Relaxed surfaces of BiO5Y2Ga (P-6m2)

Miller indices refer to the conventional cell with roughly a = 3.5 Å, c = 12.7 Å. A slab's termination, or an adsorbate's site, needn't be the most stable one. Unless it was free, the lattice is the bulk crystal's, which may come from another functional.

A (10-11) slab (4 Bi, 4 Ga, 20 O and 8 Y atoms), relaxed in r2SCAN with the first 12 atoms held:
36
Lattice="3.5129 0 0 1.7565 13.0198 0 0 0 28.0642" pbc="T T F"
Y 3.513 2.403 12.399
O 1.756 9.284 13.01
O 3.513 5.207 13.073
O 1.756 3.143 13.62
Bi 1.756 11.598 13.566
Y 3.513 8.01 13.747
O 3.513 0.892 14.122
Ga 1.756 4.97 14.059
O 1.756 6.796 14.498
Y 1.756 1.692 15.357
O 1.756 4.496 16.031
O 3.513 8.573 15.968
Bi 3.513 0.329 7.863
O 3.513 2.357 8.381
Y 1.756 3.287 9.557
O 3.513 10.037 10.157
O 1.756 5.756 10.286
Bi 3.513 12.302 10.468
O 3.513 3.829 10.726
Y 1.756 8.817 10.824
O 1.756 1.673 11.114
Ga 3.513 5.708 11.13
O 3.513 7.574 11.524
Bi 3.513 10.908 16.414
O 3.513 2.439 16.547
Y 1.756 7.401 16.796
Ga 3.513 4.31 16.882
O 1.756 0.277 17.211
O 3.513 6.099 17.405
Y 3.513 1.188 18.34
O 3.513 3.791 18.788
O 1.756 7.574 19.019
O 1.756 1.791 19.647
Y 3.513 6.389 19.602
Ga 1.756 3.591 19.715
O 1.756 5.167 20.53

A (10-10) slab (4 Bi, 4 Ga, 20 O and 8 Y atoms), relaxed in r2SCAN with the first 12 atoms held:
36
Lattice="3.5129 0 0 0 12.6594 0 0 0 26.455" pbc="T T F"
Y 0 3.446 11.706
O 0 6.33 11.706
Y 0 9.213 11.706
O 1.756 4.451 12.72
Ga 1.756 6.33 12.72
O 1.756 8.208 12.72
Bi 0 0 13.735
O 0 2.38 13.735
O 0 10.279 13.735
Y 1.756 3.446 14.749
O 1.756 6.33 14.749
Y 1.756 9.213 14.749
Bi 0 0 7.778
O 0 2.318 7.916
O 0 10.342 7.916
Y 1.756 3.445 8.694
Y 1.756 9.214 8.694
O 1.756 6.33 8.828
O 0 4.419 9.731
Ga 0 6.33 9.654
O 0 8.241 9.731
Bi 1.756 0 10.54
O 1.756 2.365 10.694
O 1.756 10.294 10.694
Ga 0 6.33 15.639
O 0 4.45 15.771
O 0 8.21 15.771
Bi 1.756 0 16.774
O 1.756 2.497 16.91
O 1.756 10.163 16.91
O 0 6.33 17.615
Y 0 3.607 17.79
Y 0 9.053 17.79
Ga 1.756 6.33 18.52
O 1.756 4.57 18.9
O 1.756 8.089 18.9

A (20-21) slab (7 Bi, 7 Ga, 35 O and 14 Y atoms), relaxed in r2SCAN with the first 27 atoms held:
63
Lattice="3.5129 0 0 1.7565 25.5009 0 0 0 27.3546" pbc="T T F"
O 3.513 16.746 11.705
O 1.756 9.843 11.897
Ga 3.513 18.611 11.929
Y 3.513 2.938 12.089
Bi 1.756 12.206 12.181
O 3.513 20.477 12.153
O 3.513 5.801 12.433
O 1.756 14.569 12.465
Y 3.513 8.663 12.777
O 1.756 3.814 13.215
Ga 1.756 5.68 13.439
O 1.756 22.412 13.407
Y 3.513 15.507 13.599
O 1.756 7.545 13.663
Bi 1.756 24.775 13.691
O 3.513 18.37 13.943
O 3.513 1.637 13.975
Y 3.513 21.232 14.287
O 1.756 16.383 14.726
O 3.513 9.48 14.917
Ga 1.756 18.249 14.95
Y 1.756 2.575 15.109
Bi 3.513 11.843 15.201
O 1.756 20.114 15.174
O 1.756 5.438 15.453
O 3.513 14.206 15.485
Y 1.756 8.3 15.797
Bi 3.513 0.275 7.88
O 3.513 2.344 8.134
O 3.513 10.256 9.099
Y 1.756 3.44 9.178
Bi 3.513 12.588 9.258
O 1.756 5.956 9.587
O 3.513 14.892 9.649
Y 1.756 9.128 9.78
O 3.513 4.128 10.261
Ga 3.513 6.052 10.425
O 3.513 22.737 10.494
O 3.513 7.93 10.635
Y 1.756 15.836 10.573
Bi 3.513 24.995 10.579
O 1.756 2.026 10.923
O 1.756 18.811 11.111
Y 1.756 21.502 11.252
O 3.513 3.424 16.214
Ga 3.513 5.317 16.331
O 3.513 7.14 16.632
Y 1.756 15.185 16.559
O 3.513 21.898 16.578
Bi 3.513 24.449 16.693
O 1.756 18.039 16.855
O 1.756 1.335 17.122
Y 1.756 20.67 17.293
O 3.513 16.056 17.744
Ga 3.513 17.865 17.715
O 1.756 8.811 18.024
Y 3.513 2.406 18.15
O 3.513 4.985 18.278
O 3.513 19.571 18.303
Y 3.513 7.755 18.755
Ga 1.756 4.945 19.22
O 1.756 3.137 19.368
O 1.756 6.609 19.823

A (10-12) slab (4 Bi, 4 Ga, 20 O and 8 Y atoms), relaxed in r2SCAN with the first 18 atoms held:
36
Lattice="3.5129 0 0 0 14.0457 0 0 0 28.9098" pbc="T T F"
O 0 9.265 12.103
Ga 0 4.826 12.22
Y 1.756 7.865 12.555
Y 0 1.349 12.799
O 0 6.519 13.034
Bi 0 11.41 13.134
O 0 3.948 14.048
O 1.756 1.815 14.148
O 0 13.555 14.165
O 1.756 7.947 14.845
Ga 1.756 3.508 14.962
Y 0 6.547 15.297
Y 1.756 0.031 15.541
O 1.756 5.202 15.776
Bi 1.756 10.092 15.876
O 1.756 2.63 16.79
O 0 0.497 16.89
O 1.756 12.237 16.907
Bi 0 0.511 7.963
O 0 2.463 8.785
Y 1.756 2.99 10.149
Bi 1.756 13.022 10.252
O 1.756 0.896 11.305
O 1.756 5.06 11.344
O 0 3.075 11.458
O 0 6.742 17.495
Ga 0 2.351 17.599
Y 1.756 5.571 18.15
Y 0 12.983 18.345
O 0 3.996 18.453
O 0 1.357 19.293
O 1.756 13.315 19.679
Ga 1.756 1.046 20.143
O 1.756 5.15 20.363
Y 0 3.882 20.644
O 1.756 2.429 21.246
